Relaxed structures from a DFT study of the aqueous cleavage of the Mo-O bond of MoO2(OH)-OMoO2OH (a cluster model of MoO3) by HF with H3O⁺; 3 further explicit waters, its parts already together

They can include metastable forms and fragments. Learned potentials proposed many of the starting structures.

The reactants' complex (1 F, 12 H, 2 Mo and 11 O atoms, charge +1, singlet), relaxed in B3LYP-D4 in a continuum of water:
26
pbc="F F F"
O 1.932 0.36 1.922
Mo 2.71 0.174 0.414
O 4.372 0.024 0.689
O 2.31 1.694 -0.632
O 2.103 -1.368 -0.411
Mo 0.516 -2.26 -1.001
O -0.157 -1.405 -2.343
O 0.906 -3.851 -1.491
O -0.679 -2.317 0.309
F -1.371 -4.16 1.821
O -2.151 -0.232 0.642
O -0.203 2.482 -0.504
O -1.678 0.758 -1.731
O -0.623 1.492 1.865
H 2.98 2.117 -1.2
H -1.086 -3.443 1.216
H -1.599 -1.091 0.566
H -2.129 0.169 -0.288
H -0.766 1.854 -1.082
H -1.618 0.407 1.221
H -0.396 2.217 0.458
H 0.763 2.252 -0.653
H -1.15 0.008 -2.107
H -2.333 1.02 -2.399
H -0.901 2.011 2.638
H 0.248 1.089 2.081

The products' complex (1 F, 12 H, 2 Mo and 11 O atoms, charge +1, singlet), relaxed in B3LYP-D4 in a continuum of water:
26
pbc="F F F"
O 0.01 -1.906 -1.3
Mo 1.482 -0.785 -1.601
O 1.029 0.511 -2.624
O 2.716 -1.688 -2.336
O 2.136 -0.115 0.003
Mo -2.793 0.438 -0.288
O -1.708 0.281 1.067
O -2.409 -0.81 -1.414
O -2.494 1.963 -1.049
F -4.585 0.306 0.273
O 0.594 1.8 0.959
O -0.013 2.658 -1.381
O -0.47 -2.018 1.382
O 1.789 -1.578 2.374
H -0.962 -1.137 1.369
H -1.012 2.488 -1.356
H 0.461 -1.865 1.854
H 0.829 2.369 1.71
H 1.632 0.654 0.419
H 2.205 -1.151 1.594
H 0.295 2.436 -0.427
H 0.372 1.933 -1.952
H -0.909 -1.529 -1.441
H -0.261 -2.191 0.425
H -0.238 1.323 1.195
H 2.303 -2.384 2.544

An intermediate (1 F, 12 H, 2 Mo and 11 O atoms, charge +1, singlet), relaxed in B3LYP-D4 in a continuum of water:
26
pbc="F F F"
O 4.312 -0.817 1.428
Mo 2.802 -0.169 0.995
O 2.113 0.567 2.385
O 3.078 1.085 -0.336
O 1.658 -1.496 0.392
Mo 0.278 -2.016 -0.829
O 0.792 -3.564 -1.254
O 0.673 -0.984 -2.12
O -0.836 -1.805 1.018
F -1.591 -2.198 -1.342
O 0.779 1.753 -1.498
O -3.023 0.163 -1.025
O -1.324 1.733 0.039
O -0.613 0.512 2.229
H 2.257 1.503 -0.74
H -0.729 -0.953 1.549
H 0.341 0.648 2.439
H -1.793 -1.96 0.934
H 0.705 0.884 -1.95
H -1.114 0.685 3.042
H -2.599 -0.692 -1.242
H -3.379 0.5 -1.863
H -2.007 1.101 -0.415
H -1.049 1.309 0.918
H 0.771 2.427 -2.198
H -0.503 1.785 -0.555

An intermediate (1 F, 12 H, 2 Mo and 11 O atoms, charge +1, singlet), relaxed in B3LYP-D4 in a continuum of water:
26
pbc="F F F"
O -0.351 3.794 -0.041
Mo -0.286 2.324 0.795
O -1.38 2.367 2.098
O 1.442 2.025 1.482
O -0.795 0.926 -0.347
Mo -1.781 -1.166 -0.012
O -1.905 -1.256 -1.692
O -2.352 -2.665 0.515
O -1.266 -0.644 2.155
F -3.246 -0.056 0.433
O 0.232 -1.67 -0.033
O 1.408 -1.339 -2.345
O 1.429 -0.708 2.073
O 0.09 1.047 -2.67
H 2.207 2.456 1.059
H -0.302 -0.664 2.382
H -0.613 0.979 -3.336
H 1.208 -2.067 -2.958
H 0.717 -1.542 -0.911
H 0.592 0.198 -2.723
H -1.594 0.22 2.465
H 2.378 -1.295 -2.306
H 1.684 0.232 1.955
H -0.459 0.998 -1.357
H 0.821 -1.352 0.721
H 2.122 -1.138 2.597
